Relaxed structures: R-3m CuCrO2(1-102) on I-4 ZnIn2Te4(100)

4 cells of CuCrO2(1-102) on 1 of ZnIn2Te4(100), with [11-20] along [010]; the film is strained by +3.9% and +3.6% in the plane and −3.0% along its normal. The learned potential PET-MAD placed the film on the substrate, for up to three pairs of terminations. DFT then relaxed up to 6 Å on each side of the interface, with the rest of the substrate held and the rest of the film rigid, and the same atoms of each slab alone.

The interface (32 Cr, 32 Cu, 16 In, 64 O, 32 Te and 8 Zn atoms), relaxed in r2SCAN+rVV10:
184
Lattice="6.1529 0 0 0 12.3832 0 0 0 60.48" pbc="T T F"
Te 4.676 10.902 7.919
Te 1.627 7.568 7.985
In 0.036 9.179 9.489
Zn 2.68 6.663 10.078
In 3.502 11.873 10.132
Te 1.449 4.566 11.067
Te 4.843 1.67 11.197
Te 4.487 7.923 11.428
Te 1.483 10.669 11.524
Zn 0.001 0.03 12.861
In 3.058 3.113 12.856
In 6.142 6.186 12.86
Te 4.524 10.746 14.162
Te 1.766 7.829 14.299
Te 1.31 1.637 14.481
Te 4.705 4.555 14.618
In 3.076 0 15.928
Zn 3.076 6.192 15.928
In 0 9.287 15.928
Te 1.447 4.555 17.238
Te 4.843 1.637 17.375
Te 4.387 7.829 17.557
Te 1.629 10.746 17.694
Zn 0 0 19.004
In 3.076 3.096 19.004
In 0 6.192 19.004
Te 4.524 10.746 20.315
Te 1.766 7.829 20.452
Te 1.31 1.637 20.634
Te 4.705 4.555 20.771
In 3.076 0 22.081
Zn 3.076 6.192 22.081
In 0 9.287 22.081
Te 1.447 4.555 23.391
Te 4.843 1.637 23.528
Te 4.387 7.829 23.71
Te 1.629 10.746 23.847
Zn 0 0 25.157
In 3.076 3.096 25.157
In 0 6.192 25.157
Te 4.524 10.746 26.468
Te 1.766 7.829 26.605
Te 1.31 1.637 26.786
Te 4.705 4.555 26.923
Zn 3.068 6.213 28.245
In 0.012 9.299 28.218
In 3.086 12.374 28.241
Te 1.627 4.42 29.598
Te 4.755 1.735 29.666
Te 4.412 7.866 29.888
Te 1.636 10.714 30.015
Zn 0.376 0.412 30.987
In 5.828 5.723 30.96
In 3.062 2.878 31.7
Te 4.178 5.08 33.033
Te 1.448 1.206 33.138
O 0.057 9.357 35.337
O 3.13 9.357 35.346
O 3.113 3.168 35.411
O 0.058 3.176 35.455
Cr 4.678 4.34 35.717
Cr 1.596 10.493 35.733
Cr 4.668 10.482 35.744
Cu 0.043 1.348 35.77
Cu 3.138 1.351 35.773
Cr 1.585 4.308 35.792
Cu 0.065 7.558 35.761
Cu 3.118 7.558 35.768
O 0.062 5.689 36.037
O 3.118 5.689 36.047
O 0.05 11.85 36.016
O 3.14 11.851 36.026
O 4.666 4.082 37.639
O 1.593 10.264 37.625
O 4.672 10.262 37.634
O 1.595 4.079 37.674
Cu 1.598 2.227 38.022
Cu 4.665 2.232 38.008
Cr 0.05 5.346 37.995
Cr 3.135 5.346 37.997
Cu 1.592 8.418 38.001
Cu 4.671 8.417 38.005
Cr 0.055 11.536 37.982
Cr 3.134 11.534 37.984
O 1.595 0.393 38.396
O 4.67 0.395 38.397
O 1.591 6.592 38.406
O 4.671 6.592 38.403
O 0.053 4.928 39.925
O 3.134 4.928 39.928
O 0.056 11.119 39.914
O 3.132 11.119 39.917
Cu 0.055 3.088 40.34
Cu 3.131 3.088 40.34
Cr 1.594 6.184 40.34
Cr 4.67 6.184 40.34
Cu 0.055 9.28 40.34
Cu 3.131 9.28 40.34
Cr 1.594 12.376 40.34
Cr 4.67 12.376 40.34
O 0.055 1.222 40.795
O 3.131 1.222 40.795
O 0.055 7.414 40.795
O 3.131 7.414 40.795
O 1.595 5.678 42.241
O 4.671 5.678 42.241
O 1.595 11.87 42.241
O 4.671 11.87 42.241
Cr 0.056 0.716 42.698
Cr 3.132 0.716 42.698
Cu 1.593 3.812 42.698
Cu 4.67 3.812 42.698
Cr 0.056 6.908 42.698
Cr 3.132 6.908 42.698
Cu 1.593 10.003 42.698
Cu 4.67 10.003 42.698
O 1.593 1.946 43.153
O 4.67 1.946 43.153
O 1.593 8.137 43.153
O 4.67 8.137 43.153
O 0.056 0.21 44.599
O 3.133 0.21 44.599
O 0.056 6.402 44.599
O 3.133 6.402 44.599
Cr 1.594 1.44 45.056
Cr 4.67 1.44 45.056
Cu 0.055 4.535 45.056
Cu 3.131 4.535 45.056
Cr 1.594 7.631 45.056
Cr 4.67 7.631 45.056
Cu 0.055 10.727 45.056
Cu 3.131 10.727 45.056
O 0.055 2.669 45.511
O 3.131 2.669 45.511
O 0.055 8.861 45.511
O 3.131 8.861 45.511
O 1.595 0.934 46.957
O 4.671 0.934 46.957
O 1.595 7.126 46.957
O 4.671 7.126 46.957
Cr 0.056 2.163 47.413
Cr 3.132 2.163 47.413
Cu 1.593 5.259 47.413
Cu 4.67 5.259 47.413
Cr 0.056 8.355 47.413
Cr 3.132 8.355 47.413
Cu 1.593 11.45 47.413
Cu 4.67 11.45 47.413
O 1.593 3.393 47.868
O 4.67 3.393 47.868
O 1.593 9.584 47.868
O 4.67 9.584 47.868
O 0.055 1.778 49.344
O 3.132 1.778 49.344
O 0.055 7.97 49.344
O 3.132 7.97 49.344
Cu 0.057 6.139 49.719
Cu 3.133 6.139 49.719
Cu 0.057 12.331 49.719
Cu 3.133 12.331 49.719
Cr 1.593 3.017 49.794
Cr 4.669 3.017 49.794
Cr 1.593 9.209 49.794
Cr 4.669 9.209 49.794
O 0.056 4.306 50.13
O 3.133 4.306 50.13
O 0.056 10.498 50.13
O 3.133 10.498 50.13
O 1.591 2.734 51.758
O 4.668 2.734 51.758
O 1.591 8.926 51.758
O 4.668 8.926 51.758
Cr 0.061 4.174 52.036
Cr 3.138 4.174 52.036
Cr 0.061 10.365 52.036
Cr 3.138 10.365 52.036
Cu 1.596 0.847 52.06
Cu 4.672 0.847 52.06
Cu 1.596 7.038 52.06
Cu 4.672 7.038 52.06
O 1.6 5.209 52.527
O 4.676 5.209 52.527
O 1.6 11.401 52.527
O 4.676 11.401 52.527

The strained slab of R-3m CuCrO2(1-102) alone (32 Cr, 32 Cu and 64 O atoms), relaxed in r2SCAN+rVV10:
128
Lattice="6.1529 0 0 0 12.3832 0 0 0 30.72" pbc="T T F"
O 0.055 3.165 6.84
O 3.131 3.165 6.84
O 0.057 9.357 6.84
O 3.134 9.357 6.84
Cu 0.052 1.361 7.246
Cu 3.128 1.361 7.246
Cr 1.593 4.303 7.222
Cr 4.669 4.303 7.222
Cu 0.053 7.552 7.246
Cu 3.132 7.553 7.246
Cr 1.594 10.495 7.222
Cr 4.671 10.495 7.222
O 0.051 5.671 7.487
O 3.128 5.672 7.488
O 0.048 11.864 7.487
O 3.124 11.863 7.487
O 1.592 4.098 9.116
O 4.668 4.098 9.116
O 1.591 10.29 9.116
O 4.668 10.29 9.116
Cu 1.591 2.248 9.473
Cu 4.668 2.248 9.473
Cr 0.054 5.369 9.462
Cr 3.13 5.369 9.462
Cu 1.592 8.44 9.473
Cu 4.668 8.439 9.473
Cr 0.054 11.561 9.461
Cr 3.13 11.56 9.462
O 1.591 0.422 9.875
O 4.668 0.422 9.875
O 1.592 6.613 9.875
O 4.668 6.613 9.875
O 0.054 4.981 11.4
O 3.13 4.981 11.4
O 0.054 11.173 11.4
O 3.13 11.173 11.4
Cr 1.593 0.048 11.825
Cr 4.669 0.048 11.825
Cu 0.053 3.144 11.824
Cu 3.13 3.144 11.824
Cr 1.593 6.24 11.825
Cr 4.669 6.24 11.825
Cu 0.053 9.335 11.824
Cu 3.13 9.335 11.824
O 0.053 1.278 12.28
O 3.13 1.278 12.28
O 0.053 7.469 12.28
O 3.13 7.469 12.28
O 1.593 5.734 13.726
O 4.67 5.734 13.726
O 1.593 11.926 13.726
O 4.67 11.926 13.726
Cr 0.054 0.772 14.182
Cr 3.131 0.772 14.182
Cu 1.592 3.867 14.182
Cu 4.668 3.867 14.182
Cr 0.054 6.963 14.182
Cr 3.131 6.963 14.182
Cu 1.592 10.059 14.182
Cu 4.668 10.059 14.182
O 1.592 2.001 14.637
O 4.668 2.001 14.637
O 1.592 8.193 14.637
O 4.668 8.193 14.637
O 0.055 0.266 16.083
O 3.131 0.266 16.083
O 0.055 6.458 16.083
O 3.131 6.458 16.083
Cr 1.593 1.495 16.54
Cr 4.669 1.495 16.54
Cu 0.053 4.591 16.54
Cu 3.13 4.591 16.54
Cr 1.593 7.687 16.54
Cr 4.669 7.687 16.54
Cu 0.053 10.782 16.54
Cu 3.13 10.782 16.54
O 0.053 2.725 16.995
O 3.13 2.725 16.995
O 0.053 8.916 16.995
O 3.13 8.916 16.995
O 1.593 0.99 18.441
O 4.67 0.99 18.441
O 1.593 7.181 18.441
O 4.67 7.181 18.441
Cr 0.054 2.219 18.898
Cr 3.131 2.219 18.898
Cu 1.592 5.314 18.898
Cu 4.668 5.314 18.898
Cr 0.054 8.41 18.898
Cr 3.131 8.41 18.898
Cu 1.592 11.506 18.898
Cu 4.668 11.506 18.898
O 1.592 3.448 19.353
O 4.668 3.448 19.353
O 1.592 9.64 19.353
O 4.668 9.64 19.353
O 0.054 1.834 20.828
O 3.13 1.834 20.828
O 0.054 8.026 20.828
O 3.13 8.026 20.828
Cu 0.055 0.004 21.204
Cu 3.132 0.004 21.204
Cu 0.055 6.195 21.204
Cu 3.132 6.195 21.204
Cr 1.591 3.073 21.278
Cr 4.668 3.073 21.278
Cr 1.591 9.264 21.278
Cr 4.668 9.264 21.278
O 0.055 4.362 21.614
O 3.131 4.362 21.614
O 0.055 10.554 21.614
O 3.131 10.554 21.614
O 1.59 2.79 23.242
O 4.666 2.79 23.242
O 1.59 8.982 23.242
O 4.666 8.982 23.242
Cu 1.594 0.903 23.544
Cu 4.671 0.903 23.544
Cr 0.06 4.229 23.52
Cr 3.136 4.229 23.52
Cu 1.594 7.094 23.544
Cu 4.671 7.094 23.544
Cr 0.06 10.421 23.52
Cr 3.136 10.421 23.52
O 1.598 5.265 24.011
O 4.675 5.265 24.011
O 1.598 11.456 24.011
O 4.675 11.456 24.011
